Relaxed point defects in Ca3SbAs (Pmmn)

Each is one defect in a periodic cell, named by the atoms that it adds and removes. Nearby atoms may have rearranged, and its site needn't be the most stable one. Unless it was free, the lattice is the bulk crystal's, which may come from another functional.

As in place of one Ca atom (As11Ca29Sb10, charge -3), relaxed in r2SCAN+rVV10:
50
Lattice="9.0497 -7.1941 0 0 7.1941 -9.0971 4.5248 7.1941 9.0971" pbc="T T T"
Ca 3.219 7.147 -6.195
Ca 8.042 3.585 -6.075
Ca 3.502 3.655 -6.057
Ca 8.039 -0.005 -6.048
As 5.652 1.754 -5.402
As 10.23 1.801 -5.225
As 3.415 5.424 -3.659
As 7.901 5.396 -3.631
As 7.953 -1.805 -3.494
Ca 1.267 3.505 -3.155
Ca 5.632 3.503 -3.057
Ca 5.655 7.279 -3.133
Ca 5.73 0.1 -2.887
Ca 10.126 0.081 -2.905
Ca 10.291 3.533 -2.895
Sb 3.305 1.819 -1.273
Sb 7.932 2.036 -1.265
Sb 3.437 8.804 -1.338
Sb 7.949 8.985 -1.341
Ca 3.411 5.438 -0.66
Ca 7.923 5.385 -0.653
Ca 3.381 -1.889 -0.639
Ca 8.126 -2.551 -0.5
Ca 12.606 6.091 -0.503
Ca 5.609 1.941 0.636
Ca 10.238 1.784 0.679
Ca 5.676 9.015 0.666
Ca 10.337 8.969 0.68
As 8.742 -5.418 0.76
Sb 5.715 -1.824 1.269
Sb 10.241 5.397 1.333
Sb 10.235 -1.449 1.376
Sb 5.665 5.388 1.396
Sb 5.695 12.243 1.37
Ca 7.862 -0.087 2.978
Ca 3.207 3.669 2.963
Ca 7.9 3.679 3.041
Ca 12.45 3.707 3.113
Ca 3.441 7.127 3.129
Ca 8 7.092 3.081
As 5.594 1.81 3.558
As 10.171 1.851 3.624
As 5.706 8.951 3.585
As 7.928 5.375 5.508
As 3.423 5.414 5.564
Ca 10.088 0.055 5.96
Ca 10.136 3.549 6.03
Ca 5.788 7.296 6.012
Ca 5.563 3.499 6.069
Sb 12.411 1.775 7.315

As in place of one Ca atom (As11Ca29Sb10, charge -2, atomic moments summing to 0.4 μB), relaxed in r2SCAN+rVV10:
50
Lattice="9.0497 -7.1941 0 0 7.1941 -9.0971 4.5248 7.1941 9.0971" pbc="T T T"
Ca 3.513 3.668 -6.057
Ca 3.244 7.154 -6.139
Ca 8.034 -0.006 -6.028
Ca 8.033 3.581 -6.044
As 5.661 1.762 -5.419
As 10.232 1.801 -5.227
As 3.421 5.424 -3.633
As 7.898 5.392 -3.615
As 7.946 -1.832 -3.495
Ca 1.28 3.5 -3.149
Ca 5.66 7.28 -3.103
Ca 5.631 3.493 -3.046
Ca 5.721 0.098 -2.93
Ca 10.133 0.082 -2.911
Ca 10.268 3.529 -2.908
Sb 3.318 1.78 -1.294
Sb 7.927 1.996 -1.267
Sb 3.427 8.846 -1.322
Sb 7.966 8.987 -1.325
Ca 8.064 -2.38 -0.554
Ca 3.378 -1.767 -0.64
Ca 3.404 5.425 -0.65
Ca 7.92 5.371 -0.648
Ca 12.557 5.896 -0.565
Ca 5.603 1.905 0.638
As 8.877 -5.426 0.736
Ca 10.218 1.772 0.682
Ca 5.687 9.016 0.653
Ca 10.36 8.953 0.675
Sb 5.706 -1.836 1.296
Sb 10.237 5.415 1.348
Sb 10.204 -1.527 1.4
Sb 5.659 5.39 1.395
Sb 5.675 12.346 1.407
Ca 7.845 -0.091 2.997
Ca 3.228 3.665 2.984
Ca 7.89 3.678 3.028
Ca 12.435 3.703 3.101
Ca 3.444 7.129 3.102
Ca 8 7.108 3.059
As 5.595 1.811 3.57
As 10.169 1.834 3.611
As 5.702 8.985 3.555
As 7.926 5.376 5.492
As 3.424 5.432 5.559
Ca 10.077 0.059 5.958
Ca 10.109 3.533 6.025
Ca 5.793 7.3 5.979
Ca 5.597 3.499 6.062
Sb 12.45 1.768 7.36

Sb in place of one Ca atom (As10Ca29Sb11, charge +3), relaxed in r2SCAN+rVV10:
50
Lattice="9.0497 -7.1941 0 0 7.1941 -9.0971 4.5248 7.1941 9.0971" pbc="T T T"
Ca 7.945 -0.143 -6.178
Ca 3.381 7.062 -6.226
Ca 3.413 3.637 -5.986
Ca 7.799 3.656 -6.018
As 10.179 1.812 -5.67
As 5.648 1.737 -5.463
As 7.921 -1.85 -3.621
As 3.394 5.382 -3.607
As 7.888 5.367 -3.612
Ca 10.187 0.058 -3.181
Ca 5.699 0.002 -3.103
Ca 1.129 3.527 -3.128
Ca 10.16 3.522 -3.106
Ca 5.616 7.267 -3.128
Ca 5.69 3.529 -3.04
Sb 7.899 1.703 -1.458
Sb 7.97 8.93 -1.428
Sb 3.36 8.952 -1.41
Sb 8.133 -5.354 -1.053
Sb 3.203 1.951 -1.126
Ca 7.921 -1.705 -0.68
Ca 3.391 5.511 -0.678
Ca 7.915 5.548 -0.666
Ca 3.396 -2.126 -0.627
Ca 12.457 5.246 -0.62
Ca 5.73 1.952 0.647
Ca 10.145 2.085 0.587
Ca 5.67 8.97 0.646
Sb 1.156 2.606 0.736
Ca 10.118 8.983 0.711
Sb 5.666 -1.854 1.332
Sb 5.659 5.367 1.347
Sb 10.164 5.367 1.368
Sb 5.673 12.366 1.372
Sb 10.183 -1.773 1.492
Ca 7.798 -0.108 3.046
Ca 12.459 3.626 3.058
Ca 3.474 3.696 3.117
Ca 7.895 3.686 3.103
Ca 3.507 7.088 3.106
Ca 7.9 7.063 3.109
As 10.181 1.693 3.492
As 5.625 1.785 3.558
As 5.676 8.942 3.64
As 3.397 5.418 5.559
As 7.923 5.385 5.564
Ca 10.118 -0.003 5.915
Ca 5.641 3.487 6.024
Ca 10.171 3.498 5.973
Ca 5.687 7.255 6.16

Sb in place of one Ca atom (As10Ca29Sb11, charge -3), relaxed in r2SCAN+rVV10:
50
Lattice="9.0497 -7.1941 0 0 7.1941 -9.0971 4.5248 7.1941 9.0971" pbc="T T T"
Ca 3.208 7.133 -6.202
Ca 3.508 3.644 -6.076
Ca 7.984 -0.066 -5.995
Ca 7.971 3.63 -6.019
As 5.661 1.758 -5.415
As 10.196 1.792 -5.266
As 3.408 5.419 -3.665
As 7.897 5.4 -3.633
As 7.96 -1.813 -3.492
Ca 5.66 7.28 -3.157
Ca 1.275 3.478 -3.136
Ca 5.619 3.498 -3.044
Ca 5.744 0.093 -2.921
Ca 10.124 0.08 -2.913
Ca 10.277 3.531 -2.93
Sb 3.442 8.828 -1.377
Sb 3.352 1.75 -1.342
Sb 7.941 2.037 -1.285
Sb 7.973 8.944 -1.341
Ca 3.385 -1.763 -0.655
Ca 7.935 5.418 -0.661
Ca 3.419 5.508 -0.678
Ca 8.113 -2.508 -0.524
Ca 12.606 6.021 -0.531
Ca 5.613 1.908 0.613
Ca 5.688 9.011 0.642
Ca 10.397 8.952 0.649
Ca 10.251 1.825 0.658
Sb 9.061 -5.413 0.819
Sb 5.716 -1.818 1.266
Sb 10.244 -1.407 1.34
Sb 10.25 5.39 1.337
Sb 5.66 5.382 1.373
Sb 5.709 12.198 1.355
Ca 3.199 3.671 2.933
Ca 7.874 -0.065 2.96
Ca 7.892 3.68 3.016
Ca 12.467 3.678 3.128
Ca 3.438 7.133 3.115
Ca 8.005 7.098 3.064
As 5.582 1.809 3.535
As 10.155 1.856 3.596
As 5.721 8.944 3.563
As 3.421 5.384 5.529
As 7.924 5.368 5.486
Ca 10.102 0.052 5.928
Ca 10.119 3.538 6.026
Ca 5.755 7.282 5.971
Ca 5.594 3.491 6.053
Sb 12.388 1.763 7.246

Sb in place of one Ca atom (As10Ca29Sb11, charge +2, atomic moments summing to 0.5 μB), relaxed in r2SCAN+rVV10:
50
Lattice="9.0497 -7.1941 0 0 7.1941 -9.0971 4.5248 7.1941 9.0971" pbc="T T T"
Ca 7.974 -0.125 -6.161
Ca 3.34 7.078 -6.201
Ca 3.41 3.641 -5.99
Ca 7.839 3.652 -6.018
As 10.17 1.813 -5.553
As 5.656 1.744 -5.478
As 7.919 -1.827 -3.623
As 3.395 5.394 -3.617
As 7.898 5.38 -3.606
Ca 5.688 0.029 -3.092
Ca 10.186 0.067 -3.132
Ca 1.13 3.534 -3.128
Ca 5.686 3.526 -3.057
Ca 10.152 3.515 -3.061
Ca 5.615 7.273 -3.132
Sb 7.901 1.716 -1.401
Sb 7.952 8.937 -1.414
Sb 3.373 8.954 -1.385
Sb 3.274 1.921 -1.261
Sb 8.07 -5.343 -1.162
Ca 7.909 -1.715 -0.682
Ca 3.406 5.491 -0.685
Ca 7.908 5.535 -0.657
Ca 3.395 -2.085 -0.633
Ca 12.458 5.257 -0.626
Ca 5.688 1.947 0.644
Ca 10.16 2.061 0.611
Sb 1.174 2.496 0.679
Ca 5.665 8.995 0.659
Ca 10.13 8.99 0.692
Sb 5.66 -1.851 1.342
Sb 10.184 -1.816 1.427
Sb 5.652 5.358 1.358
Sb 10.17 5.373 1.364
Sb 5.672 12.37 1.365
Ca 7.826 -0.108 3.04
Ca 12.456 3.635 3.067
Ca 3.435 3.677 3.122
Ca 7.903 3.677 3.1
Ca 3.478 7.084 3.094
Ca 7.901 7.067 3.104
As 10.183 1.711 3.529
As 5.625 1.781 3.557
As 5.666 8.936 3.637
As 3.393 5.408 5.55
As 7.929 5.379 5.553
Ca 10.139 0.019 5.959
Ca 5.643 3.489 6.022
Ca 10.193 3.496 5.996
Ca 5.681 7.26 6.132

Ca in place of one As atom (As9Ca31Sb10, charge +1), loosely relaxed in r2SCAN+rVV10:
50
Lattice="9.0497 -7.1941 0 0 7.1941 -9.0971 4.5248 7.1941 9.0971" pbc="T T T"
Sb 1.157 5.646 -7.618
Ca 7.494 -0.292 -6.62
Ca 7.889 3.876 -6.333
Ca 3.391 3.717 -6.03
Ca 3.355 7.188 -5.882
As 5.738 1.809 -5.508
Ca 8.434 1.39 -4.326
As 7.994 -1.561 -3.775
As 7.995 5.264 -3.673
As 3.476 5.365 -3.521
Ca 5.511 0.083 -3.073
Ca 5.689 3.483 -3.093
Ca 1.116 3.553 -3.131
Ca 5.687 7.274 -3.055
Ca 10.345 3.659 -2.727
Ca 10.591 -0.06 -2.379
Sb 7.973 8.951 -1.46
Sb 3.371 1.761 -1.377
Sb 7.924 1.705 -1.331
Sb 3.55 9.187 -1.258
Ca 7.869 -1.741 -0.761
Ca 3.327 -1.686 -0.661
Ca 12.645 5.313 -0.698
Ca 7.849 5.573 -0.725
Ca 3.541 4.854 -0.576
Ca 10.203 9.366 0.55
Ca 1.065 1.75 0.71
Ca 5.605 1.662 0.684
Ca 10.228 1.819 0.688
Ca 5.803 8.769 0.65
Sb 10.157 5.053 1.059
Sb 10.227 -1.73 1.2
Sb 5.616 -1.695 1.322
Sb 5.705 5.413 1.42
Ca 12.559 3.65 2.984
Ca 7.921 3.673 3.021
Ca 3.428 7.115 3.031
Ca 7.987 7.124 3.01
Ca 7.978 -0.032 3.112
Ca 3.396 3.673 3.112
As 5.716 9.013 3.549
As 5.676 1.787 3.623
As 10.233 1.807 3.572
As 7.932 5.399 5.449
As 3.461 5.431 5.481
Ca 10.232 3.566 5.917
Ca 10.268 0.119 6.038
Ca 5.74 3.506 5.999
Ca 5.68 7.333 5.959
Sb 12.466 1.931 7.648

Ca in place of one As atom (As9Ca31Sb10, charge +3), relaxed in r2SCAN+rVV10:
50
Lattice="9.0497 -7.1941 0 0 7.1941 -9.0971 4.5248 7.1941 9.0971" pbc="T T T"
Sb 1.153 5.709 -7.613
Ca 7.46 -0.363 -6.616
Ca 7.936 3.931 -6.311
Ca 3.38 3.761 -6.037
Ca 3.327 7.171 -5.821
As 5.84 1.813 -5.594
Ca 8.51 1.286 -4.288
As 7.995 -1.594 -3.773
As 8 5.308 -3.673
As 3.48 5.358 -3.493
Ca 5.539 0.064 -3.082
Ca 5.738 3.495 -3.134
Ca 1.115 3.557 -3.123
Ca 5.67 7.289 -3.057
Ca 10.327 3.694 -2.732
Ca 10.602 -0.129 -2.195
Sb 3.404 1.741 -1.402
Sb 7.93 1.709 -1.351
Sb 7.933 8.977 -1.439
Sb 3.52 9.221 -1.274
Ca 7.837 -1.783 -0.759
Ca 3.333 -1.713 -0.67
Ca 12.633 5.325 -0.698
Ca 7.83 5.551 -0.731
Ca 3.588 4.807 -0.585
Ca 10.144 9.432 0.534
Ca 1.132 1.746 0.642
Ca 5.751 8.696 0.635
Ca 5.642 1.599 0.663
Ca 10.212 1.86 0.698
Sb 10.239 -1.736 1.15
Sb 10.134 5.046 1.052
Sb 5.611 -1.696 1.349
Sb 5.702 5.428 1.431
Ca 12.571 3.635 2.969
Ca 7.894 3.673 3.02
Ca 3.402 7.128 3.024
Ca 7.999 7.091 2.993
Ca 7.969 -0.004 3.118
Ca 3.398 3.736 3.118
As 5.757 9.019 3.529
As 5.615 1.797 3.585
As 10.225 1.813 3.586
As 7.931 5.406 5.45
As 3.454 5.458 5.486
Ca 10.217 3.568 5.915
Ca 5.685 7.334 5.943
Ca 5.714 3.519 5.981
Ca 10.258 0.136 6.066
Sb 12.452 1.943 7.714

Ca in place of one As atom (As9Ca31Sb10, charge +5), relaxed in r2SCAN+rVV10:
50
Lattice="9.0497 -7.1941 0 0 7.1941 -9.0971 4.5248 7.1941 9.0971" pbc="T T T"
Sb 1.035 6.258 -7.257
Ca 7.117 -0.58 -6.337
Ca 7.625 4.008 -6.296
Ca 3.363 3.747 -6.097
Ca 3.678 7.062 -5.906
As 5.793 1.806 -5.574
Ca 8.457 1.351 -4.359
As 7.979 -1.613 -3.724
As 8.059 5.188 -3.684
As 3.512 5.31 -3.556
Ca 1.141 3.526 -3.224
Ca 5.719 3.455 -3.069
Ca 5.715 7.226 -3.093
Ca 5.543 0.03 -2.953
Ca 10.523 -0.241 -2.39
Ca 10.382 3.769 -2.329
Sb 7.985 1.612 -1.394
Sb 3.401 1.797 -1.424
Sb 7.918 8.91 -1.439
Sb 3.512 8.965 -1.401
Ca 7.901 -1.88 -0.743
Ca 7.83 5.63 -0.747
Ca 3.158 -1.464 -0.609
Ca 3.547 4.941 -0.591
Ca 12.677 5.931 -0.626
Ca 1.095 1.982 0.52
Ca 10.164 9.332 0.483
Ca 5.696 1.745 0.631
Ca 5.699 8.495 0.563
Ca 10.257 1.707 0.664
Sb 10.2 4.918 0.87
Sb 5.554 -1.697 1.183
Sb 10.22 -1.991 1.37
Sb 5.738 5.358 1.418
Ca 12.591 3.613 2.918
Ca 7.981 3.681 3.025
Ca 7.939 7.098 3.016
Ca 8.022 -0.009 3.107
Ca 3.396 7.097 3.081
Ca 3.626 3.798 3.161
As 5.743 9.027 3.413
As 5.723 1.809 3.585
As 10.26 1.812 3.554
As 7.926 5.413 5.476
As 3.488 5.428 5.581
Ca 5.716 7.356 5.831
Ca 10.18 3.563 5.938
Ca 10.235 0.109 5.999
Ca 5.729 3.482 6.055
Sb 12.441 1.94 7.581

Ca in place of one As atom (As9Ca31Sb10, charge +2, atomic moments summing to 0.2 μB), loosely relaxed in r2SCAN+rVV10:
50
Lattice="9.0497 -7.1941 0 0 7.1941 -9.0971 4.5248 7.1941 9.0971" pbc="T T T"
Sb 1.157 5.647 -7.614
Ca 7.495 -0.31 -6.619
Ca 7.882 3.895 -6.341
Ca 3.39 3.756 -6.014
Ca 3.343 7.221 -5.888
As 5.747 1.808 -5.543
Ca 8.425 1.385 -4.3
As 8.008 -1.559 -3.774
As 8.012 5.254 -3.678
As 3.48 5.388 -3.508
Ca 5.521 0.069 -3.075
Ca 5.691 3.491 -3.102
Ca 1.127 3.56 -3.137
Ca 5.693 7.273 -3.048
Ca 10.344 3.655 -2.701
Ca 10.576 -0.065 -2.333
Sb 3.383 1.76 -1.454
Sb 7.96 8.949 -1.42
Sb 7.895 1.713 -1.31
Sb 3.539 9.188 -1.262
Ca 7.859 -1.749 -0.763
Ca 3.33 -1.668 -0.665
Ca 12.641 5.308 -0.697
Ca 7.845 5.544 -0.733
Ca 3.542 4.842 -0.579
Ca 10.2 9.39 0.54
Ca 5.754 8.744 0.645
Ca 5.542 1.645 0.698
Ca 1.16 1.765 0.692
Ca 10.222 1.832 0.687
Sb 10.15 5.059 1.065
Sb 10.219 -1.733 1.194
Sb 5.612 -1.701 1.329
Sb 5.709 5.423 1.411
Ca 12.557 3.648 2.981
Ca 7.912 3.668 3.019
Ca 3.421 7.109 3.022
Ca 7.981 7.093 3.015
Ca 7.983 -0.03 3.112
Ca 3.432 3.669 3.076
As 5.734 9.015 3.53
As 5.692 1.78 3.633
As 10.235 1.808 3.579
As 3.461 5.422 5.478
As 7.932 5.391 5.462
Ca 10.229 3.563 5.925
Ca 5.679 7.331 5.945
Ca 10.275 0.123 6.049
Ca 5.735 3.501 5.997
Sb 12.48 1.939 7.676

Ca in place of one As atom (As9Ca31Sb10, charge +4, atomic moments summing to 0.2 μB), relaxed in r2SCAN+rVV10:
50
Lattice="9.0497 -7.1941 0 0 7.1941 -9.0971 4.5248 7.1941 9.0971" pbc="T T T"
Sb 1.102 5.955 -7.478
Ca 7.284 -0.505 -6.439
Ca 7.738 3.991 -6.295
Ca 3.355 3.765 -6.097
Ca 3.517 7.122 -5.892
As 5.812 1.81 -5.588
Ca 8.441 1.401 -4.302
As 8.006 -1.582 -3.759
As 8.017 5.227 -3.669
As 3.489 5.338 -3.552
Ca 1.126 3.54 -3.188
Ca 5.691 3.483 -3.081
Ca 5.686 7.254 -3.073
Ca 5.54 0.05 -3
Ca 10.368 3.716 -2.487
Ca 10.561 -0.135 -2.418
Sb 7.948 1.653 -1.354
Sb 3.395 1.794 -1.404
Sb 7.935 8.93 -1.439
Sb 3.531 9.059 -1.28
Ca 7.893 -1.802 -0.753
Ca 7.828 5.588 -0.738
Ca 12.652 5.711 -0.673
Ca 3.254 -1.571 -0.646
Ca 3.548 4.948 -0.592
Ca 10.162 9.39 0.503
Ca 1.105 1.883 0.588
Ca 5.753 8.539 0.607
Ca 10.227 1.724 0.682
Ca 5.664 1.755 0.656
Sb 10.168 4.947 0.949
Sb 10.217 -1.907 1.296
Sb 5.589 -1.669 1.258
Sb 5.721 5.35 1.432
Ca 12.595 3.595 2.886
Ca 7.956 3.666 3.037
Ca 7.981 7.078 3.003
Ca 7.982 -0.006 3.126
Ca 3.412 7.096 3.058
Ca 3.493 3.754 3.173
As 5.764 9.008 3.468
As 5.67 1.809 3.6
As 10.251 1.797 3.569
As 3.477 5.436 5.539
As 7.941 5.402 5.467
Ca 10.225 3.564 5.914
Ca 5.718 7.345 5.884
Ca 10.236 0.109 6.017
Ca 5.717 3.496 6.048
Sb 12.45 1.915 7.638

Ca in place of one Sb atom (As10Ca31Sb9, charge +1), relaxed in r2SCAN+rVV10:
50
Lattice="9.0497 -7.1941 0 0 7.1941 -9.0971 4.5248 7.1941 9.0971" pbc="T T T"
Ca 3.595 7.092 -6.14
Ca 7.761 -0.093 -6.025
Ca 3.379 3.649 -5.956
As 10.173 1.906 -5.833
Ca 7.671 3.632 -5.813
As 5.545 1.772 -5.417
As 3.413 5.51 -3.686
As 7.858 -1.712 -3.646
As 7.899 5.449 -3.567
Ca 10.185 0.149 -3.221
Ca 10.145 3.595 -3.215
Ca 5.699 7.333 -3.09
Ca 5.545 0.16 -2.992
Ca 1.127 3.676 -2.975
Ca 5.54 3.614 -2.934
Sb 7.908 1.913 -1.479
Sb 3.364 9.084 -1.425
Sb 7.944 8.99 -1.331
Sb 8.03 -5.28 -1.213
Sb 3.277 1.983 -1.129
Ca 8.032 -1.27 -0.789
Ca 3.288 5.894 -0.806
Ca 12.398 5.15 -0.659
Ca 3.485 -2.115 -0.614
Ca 7.857 5.498 -0.63
Ca 1.113 0.711 0.564
Ca 10.139 2.071 0.615
Ca 5.73 2.073 0.657
Ca 5.63 8.966 0.689
Ca 10.199 9.047 0.695
Ca 10.178 -3.4 0.79
Sb 5.81 -1.864 1.317
Sb 5.549 5.401 1.382
Sb 10.149 5.4 1.369
Sb 5.676 12.247 1.36
Ca 8.006 -0.111 3.057
Ca 12.435 3.667 3.138
Ca 3.385 7.098 3.115
Ca 7.842 7.087 3.1
Ca 3.61 3.639 3.25
Ca 7.968 3.718 3.172
As 5.775 1.792 3.604
As 10.209 1.781 3.583
As 5.63 8.986 3.666
As 3.421 5.434 5.569
As 7.937 5.42 5.576
Ca 10.205 0.113 6.077
Ca 5.722 3.545 6.09
Ca 10.267 3.537 6.076
Ca 5.683 7.324 6.073

Ca in place of one Sb atom (As10Ca31Sb9, charge +3), relaxed in r2SCAN+rVV10:
50
Lattice="9.0497 -7.1941 0 0 7.1941 -9.0971 4.5248 7.1941 9.0971" pbc="T T T"
Sb 1.142 5.434 -7.758
Ca 7.55 3.526 -6.051
Ca 7.892 -0.097 -6.031
Ca 3.455 3.738 -6.049
Ca 3.378 7.14 -6.045
As 10.159 2.084 -5.658
As 5.539 1.701 -5.516
As 8.008 5.372 -3.752
As 7.932 -1.801 -3.603
As 3.404 5.44 -3.587
Ca 5.634 0.054 -3.068
Ca 10.179 0.125 -3.14
Ca 1.163 3.517 -3.097
Ca 10.22 3.444 -3.022
Ca 5.589 3.488 -3.021
Ca 5.627 7.276 -2.977
Sb 7.928 8.997 -1.455
Sb 3.377 1.817 -1.357
Sb 7.932 1.79 -1.445
Sb 3.409 9.024 -1.361
Ca 3.415 -1.849 -0.699
Ca 7.953 5.347 -0.744
Ca 12.448 5.388 -0.723
Ca 8.086 -1.829 -0.635
Ca 3.206 5.404 -0.623
Ca 1.109 1.517 0.588
Ca 5.686 1.697 0.565
Ca 10.171 2.034 0.582
Ca 10.148 8.827 0.592
Ca 5.729 9.19 0.591
Sb 5.648 5.383 1.201
Sb 5.715 -1.751 1.28
Sb 10.184 5.35 1.328
Ca 3.678 3.586 2.895
Ca 7.915 3.658 3.031
Ca 12.467 3.682 3.044
Ca 7.874 7.062 3.008
Ca 3.766 7.257 2.956
Ca 7.606 0.018 3.078
Ca 10.174 -1.777 3.282
As 10.192 1.507 3.44
As 5.626 1.804 3.62
As 5.77 9.083 3.556
As 3.33 5.41 5.279
As 7.898 5.365 5.46
Ca 5.649 3.509 6.001
Ca 10.201 3.498 5.962
Ca 5.707 7.313 6.002
Ca 10.2 0.159 6.091
Sb 12.447 1.803 7.688

Ca in place of one Sb atom (As10Ca31Sb9, charge +5), relaxed in r2SCAN+rVV10:
50
Lattice="9.0497 -7.1941 0 0 7.1941 -9.0971 4.5248 7.1941 9.0971" pbc="T T T"
Sb 1.169 5.436 -7.78
Ca 7.821 -0.1 -6.093
Ca 3.452 3.725 -6.06
Ca 3.422 7.143 -6.116
Ca 7.522 3.517 -5.963
As 10.164 2.22 -5.719
As 5.523 1.696 -5.509
As 7.909 -1.806 -3.717
As 7.997 5.378 -3.677
As 3.415 5.458 -3.66
Ca 10.17 0.132 -3.312
Ca 1.156 3.539 -3.166
Ca 5.582 0.061 -3.086
Ca 5.621 7.304 -3.054
Ca 5.621 3.477 -3.015
Ca 10.171 3.42 -2.914
Sb 7.928 8.984 -1.451
Sb 7.955 1.589 -1.439
Sb 3.37 8.922 -1.36
Sb 3.348 2.026 -1.294
Ca 7.904 -1.826 -0.839
Ca 3.342 5.47 -0.779
Ca 3.455 -2.069 -0.696
Ca 12.452 5.351 -0.694
Ca 7.907 5.586 -0.708
Ca 1.094 1.41 0.582
Ca 5.701 1.702 0.556
Ca 10.151 2.146 0.581
Ca 5.707 9.031 0.599
Ca 10.158 8.961 0.599
Sb 5.58 5.421 1.247
Sb 5.77 -1.785 1.294
Sb 10.157 5.335 1.314
Ca 3.718 3.583 2.969
Ca 7.878 3.667 3.032
Ca 12.527 3.671 2.966
Ca 7.883 7.065 3.037
Ca 7.597 0.001 3.109
Ca 3.809 7.267 3.14
As 10.198 1.364 3.376
Ca 10.188 -1.811 3.542
As 5.65 1.808 3.613
As 5.807 9.082 3.568
As 3.349 5.394 5.386
As 7.898 5.353 5.483
Ca 10.203 3.475 5.825
Ca 5.636 3.497 6.037
Ca 5.779 7.341 6.095
Ca 10.242 0.181 6.169
Sb 12.462 1.922 7.684

Ca in place of one Sb atom (As10Ca31Sb9, charge +2, atomic moments summing to 0.3 μB), loosely relaxed in r2SCAN+rVV10:
50
Lattice="9.0497 -7.1941 0 0 7.1941 -9.0971 4.5248 7.1941 9.0971" pbc="T T T"
Ca 3.6 7.087 -6.127
Ca 7.762 -0.093 -6.02
Ca 3.378 3.648 -5.956
As 10.17 1.913 -5.84
Ca 7.655 3.629 -5.809
As 5.54 1.769 -5.413
As 3.433 5.506 -3.662
As 7.858 -1.697 -3.625
As 7.913 5.446 -3.56
Ca 10.187 0.156 -3.263
Ca 10.157 3.579 -3.214
Ca 5.718 7.344 -3.109
Ca 5.535 0.161 -2.985
Ca 1.117 3.662 -2.995
Ca 5.543 3.597 -2.93
Sb 7.913 1.919 -1.45
Sb 3.363 9.068 -1.43
Sb 7.944 8.977 -1.323
Sb 8.033 -5.286 -1.203
Sb 3.264 2.009 -1.136
Ca 8.042 -1.23 -0.769
Ca 3.233 5.892 -0.752
Ca 12.401 5.146 -0.658
Ca 3.478 -2.147 -0.613
Ca 7.906 5.495 -0.632
Ca 1.124 0.704 0.571
Ca 5.71 2.061 0.65
Ca 10.159 2.092 0.626
Ca 5.632 8.973 0.686
Ca 10.199 9.032 0.703
Ca 10.117 -3.423 0.782
Sb 5.826 -1.861 1.287
Sb 5.542 5.413 1.314
Sb 10.163 5.395 1.381
Sb 5.672 12.247 1.351
Ca 8.003 -0.106 3.057
Ca 3.384 7.106 3.106
Ca 7.845 7.091 3.093
Ca 3.606 3.643 3.222
Ca 7.979 3.719 3.171
Ca 12.442 3.671 3.162
As 5.778 1.803 3.59
As 10.205 1.78 3.585
As 5.631 8.981 3.658
As 3.416 5.43 5.55
As 7.924 5.42 5.587
Ca 10.222 0.13 6.088
Ca 5.718 3.533 6.092
Ca 10.274 3.542 6.088
Ca 5.674 7.335 6.075

Ca in place of one Sb atom (As10Ca31Sb9, charge +4, atomic moments summing to 0.2 μB), relaxed in r2SCAN+rVV10:
50
Lattice="9.0497 -7.1941 0 0 7.1941 -9.0971 4.5248 7.1941 9.0971" pbc="T T T"
Sb 1.156 5.428 -7.767
Ca 7.853 -0.1 -6.066
Ca 3.4 7.133 -6.082
Ca 7.539 3.518 -6.005
Ca 3.448 3.726 -6.048
As 10.163 2.146 -5.687
As 5.532 1.7 -5.51
As 7.922 -1.799 -3.652
As 8.005 5.382 -3.724
As 3.404 5.446 -3.616
Ca 10.176 0.133 -3.237
Ca 5.604 0.061 -3.072
Ca 1.156 3.523 -3.133
Ca 10.186 3.433 -2.967
Ca 5.606 3.483 -3.012
Ca 5.62 7.288 -3.03
Sb 7.93 8.98 -1.453
Sb 7.943 1.691 -1.438
Sb 3.389 8.973 -1.365
Sb 3.362 1.908 -1.334
Ca 3.434 -1.974 -0.696
Ca 8.022 -1.809 -0.726
Ca 3.258 5.441 -0.692
Ca 12.454 5.365 -0.707
Ca 7.926 5.491 -0.728
Ca 1.098 1.444 0.582
Ca 5.692 1.715 0.557
Ca 10.162 2.108 0.58
Ca 10.155 8.916 0.597
Ca 5.721 9.097 0.595
Sb 5.609 5.403 1.223
Sb 5.746 -1.778 1.285
Sb 10.168 5.346 1.318
Ca 3.694 3.583 2.936
Ca 7.898 3.661 3.031
Ca 12.496 3.678 3.012
Ca 7.882 7.064 3.027
Ca 7.61 0.02 3.076
Ca 3.783 7.26 3.053
Ca 10.18 -1.798 3.413
As 10.2 1.451 3.412
As 5.637 1.804 3.611
As 5.786 9.077 3.562
As 3.337 5.397 5.332
As 7.899 5.356 5.471
Ca 10.205 3.486 5.895
Ca 5.646 3.498 6.017
Ca 10.229 0.173 6.126
Ca 5.741 7.321 6.05
Sb 12.456 1.865 7.688
